Relaxed structures from a DFT study of Ni substituting for Al at the Σ5 (210)[001] symmetric tilt grain boundary in L12 Al3Sc

They can include metastable forms and reference structures, such as a clean host or a free molecule. Learned potentials proposed many of the starting structures, and made any amorphous part.

A bicrystal and its third vector (Al125NiSc42), relaxed in r2SCAN:
168
Lattice="12.2598 0 0 0 9.1379 0.0028 0.0001 0.0082 26.2594" pbc="T T T"
Al 2.042 1.534 0.211
Al 6.128 1.534 0.211
Al 10.216 1.534 0.211
Sc 0.002 8.473 0.866
Sc 4.082 8.473 0.866
Sc 8.172 8.475 0.865
Al 2.042 4.008 1.259
Al 6.128 4.005 1.26
Al 10.216 4.005 1.26
Al 0.001 2.267 1.923
Al 4.084 2.267 1.923
Al 8.172 2.267 1.924
Al 2.042 6.924 2.252
Al 6.129 6.929 2.252
Al 10.216 6.929 2.252
Al 2.042 0.461 2.858
Al 6.128 0.462 2.858
Al 10.216 0.462 2.858
Sc 0 5.026 2.961
Sc 4.085 5.026 2.961
Sc 8.172 5.028 2.961
Al 0 7.795 3.824
Al 4.084 7.795 3.824
Al 8.172 7.798 3.822
Al 2.042 3.202 3.879
Al 6.127 3.203 3.878
Al 10.217 3.203 3.878
Sc 0.001 1.387 4.742
Sc 4.083 1.387 4.742
Sc 8.172 1.39 4.743
Al 2.042 5.925 4.807
Al 6.127 5.93 4.803
Al 10.217 5.93 4.803
Al 2.042 8.689 5.64
Al 6.125 8.69 5.638
Al 10.219 8.69 5.638
Al 0 4.116 5.696
Al 4.084 4.116 5.696
Al 8.172 4.121 5.692
Al 2.042 2.29 6.6
Al 6.122 2.294 6.592
Al 10.222 2.294 6.592
Sc 0.004 6.861 6.59
Sc 4.081 6.861 6.59
Sc 8.172 6.868 6.583
Al 0.01 0.467 7.508
Al 4.074 0.467 7.508
Al 8.172 0.469 7.493
Al 6.125 5.037 7.539
Al 10.219 5.037 7.539
Al 2.042 5.03 7.554
Sc 0.008 3.196 8.448
Sc 4.077 3.196 8.448
Sc 8.172 3.199 8.436
Al 2.042 7.812 8.388
Al 6.12 7.809 8.374
Al 10.225 7.809 8.374
Al 2.042 1.392 9.334
Al 6.113 1.386 9.3
Al 10.232 1.386 9.3
Al 0.003 5.923 9.348
Al 4.082 5.923 9.348
Al 8.172 5.934 9.328
Sc 8.172 8.705 10.23
Al 6.118 4.122 10.311
Al 10.226 4.122 10.311
Sc 0.029 8.708 10.282
Sc 4.056 8.708 10.282
Al 2.042 4.071 10.451
Al 2.042 6.743 10.868
Al 6.131 6.793 10.878
Al 10.214 6.793 10.878
Al 8.172 2.343 11.238
Al 0.055 2.392 11.357
Al 4.03 2.392 11.357
Al 6.125 0.645 11.897
Al 10.22 0.645 11.897
Al 2.042 0.809 12.031
Sc 4.118 5.298 12.281
Sc 8.172 5.282 12.265
Sc 12.226 5.298 12.281
Ni 2.042 3.118 12.824
Al 6.15 3.091 12.959
Al 10.194 3.091 12.959
Al 6.141 7.649 13.307
Al 10.204 7.649 13.307
Al 2.042 7.659 13.259
Sc 4.145 0.652 14.01
Sc 8.172 0.682 14.008
Sc 12.2 0.652 14.01
Al 2.042 5.05 14.25
Al 6.143 5.204 14.374
Al 10.201 5.204 14.374
Al 0.029 6.876 14.994
Al 4.055 6.876 14.994
Al 8.172 6.911 15.042
Al 2.042 2.293 15.101
Al 6.138 2.215 15.387
Al 10.207 2.215 15.387
Al 2.042 8.735 15.917
Sc 4.101 4.132 16.013
Sc 8.172 4.134 16.048
Sc 12.244 4.132 16.013
Al 6.131 8.691 15.969
Al 10.213 8.691 15.969
Al 0.041 1.383 16.882
Al 4.044 1.383 16.882
Al 8.172 1.368 16.941
Al 2.042 5.952 16.901
Al 6.129 5.961 16.976
Al 10.216 5.961 16.976
Al 2.042 3.222 17.816
Sc 0.011 7.779 17.802
Sc 4.074 7.779 17.802
Sc 8.172 7.778 17.838
Al 6.128 3.242 17.896
Al 10.216 3.242 17.896
Al 2.042 0.474 18.718
Al 6.119 0.483 18.719
Al 10.225 0.483 18.719
Al 0.012 5.046 18.758
Al 4.072 5.046 18.758
Al 8.172 5.047 18.781
Sc 0.008 2.309 19.66
Sc 4.077 2.309 19.659
Sc 8.172 2.309 19.684
Al 2.042 6.874 19.656
Al 6.123 6.877 19.673
Al 10.222 6.877 19.673
Al 2.042 4.132 20.61
Al 6.124 4.134 20.626
Al 10.22 4.134 20.626
Al 0.001 8.703 20.56
Al 4.084 8.703 20.56
Al 8.172 8.704 20.572
Al 2.042 1.379 21.452
Al 6.124 1.374 21.456
Al 10.221 1.374 21.456
Sc 0.003 5.972 21.515
Sc 4.082 5.972 21.515
Sc 8.172 5.974 21.525
Al 0.003 3.242 22.433
Al 4.082 3.242 22.433
Al 8.172 3.244 22.441
Al 2.042 7.788 22.377
Al 6.126 7.787 22.384
Al 10.218 7.787 22.384
Sc 0.001 0.473 23.295
Sc 4.084 0.473 23.295
Sc 8.172 0.474 23.297
Al 2.042 5.044 23.398
Al 6.127 5.046 23.404
Al 10.218 5.046 23.404
Al 2.042 2.373 24.009
Al 6.127 2.374 24.008
Al 10.218 2.374 24.008
Al 0 6.853 24.334
Al 4.085 6.853 24.334
Al 8.172 6.854 24.34
Al 2.042 8.593 24.997
Al 6.127 8.592 24.999
Al 10.218 8.592 24.999
Sc 0.001 3.926 25.392
Sc 4.084 3.926 25.392
Sc 8.172 3.925 25.392
Al 2.042 6.12 26.048
Al 6.128 6.119 26.052
Al 10.216 6.119 26.052

A bicrystal and its third vector (Al41NiSc14), relaxed in r2SCAN:
56
Lattice="4.0866 0 -0.0001 0 9.1379 0.0117 -0.0004 0.0338 26.0906" pbc="T T T"
Al 2.042 1.522 0.213
Sc 0 8.456 0.858
Al 2.043 3.998 1.264
Al 4.086 2.253 1.927
Al 2.043 6.912 2.252
Al 2.043 0.449 2.858
Sc 4.086 5.013 2.966
Al 4.086 7.785 3.822
Al 2.043 3.19 3.885
Sc 4.086 1.374 4.753
Al 2.043 5.916 4.808
Al 2.043 8.681 5.646
Al 4.086 4.103 5.702
Al 2.043 2.282 6.609
Sc 4.086 6.855 6.582
Al -0.001 0.462 7.535
Al 2.043 5.026 7.554
Al 2.043 7.833 8.381
Sc 0 3.193 8.456
Al 2.043 1.388 9.321
Al 0 5.919 9.322
Al 2.043 4.058 10.444
Sc 0 8.73 10.36
Al 2.043 6.743 10.786
Al 0 2.509 11.488
Al 2.043 0.923 11.973
Sc 0 5.386 12.221
Ni 2.043 3.197 12.825
Al 2.043 7.722 13.131
Sc 0 0.643 13.936
Al 2.043 5.152 14.158
Al 0 6.905 14.86
Al 2.043 2.303 15.027
Sc 0 4.159 15.82
Al 2.043 8.757 15.811
Al 0 1.431 16.723
Al 2.043 5.994 16.769
Sc 0 7.827 17.647
Al 2.043 3.259 17.664
Al 2.043 0.525 18.552
Al 0 5.083 18.579
Sc 0 2.353 19.491
Al 2.043 6.914 19.492
Al 2.043 4.172 20.442
Al 0 8.746 20.394
Al 2.043 1.42 21.283
Sc 0 6.011 21.338
Al 2.043 7.827 22.209
Al 0 3.284 22.265
Sc 0 0.515 23.125
Al 2.043 5.083 23.23
Al 2.043 2.414 23.838
Al 0 6.889 24.161
Al 2.043 8.634 24.825
Sc 0 3.963 25.227
Al 2.044 6.157 25.877
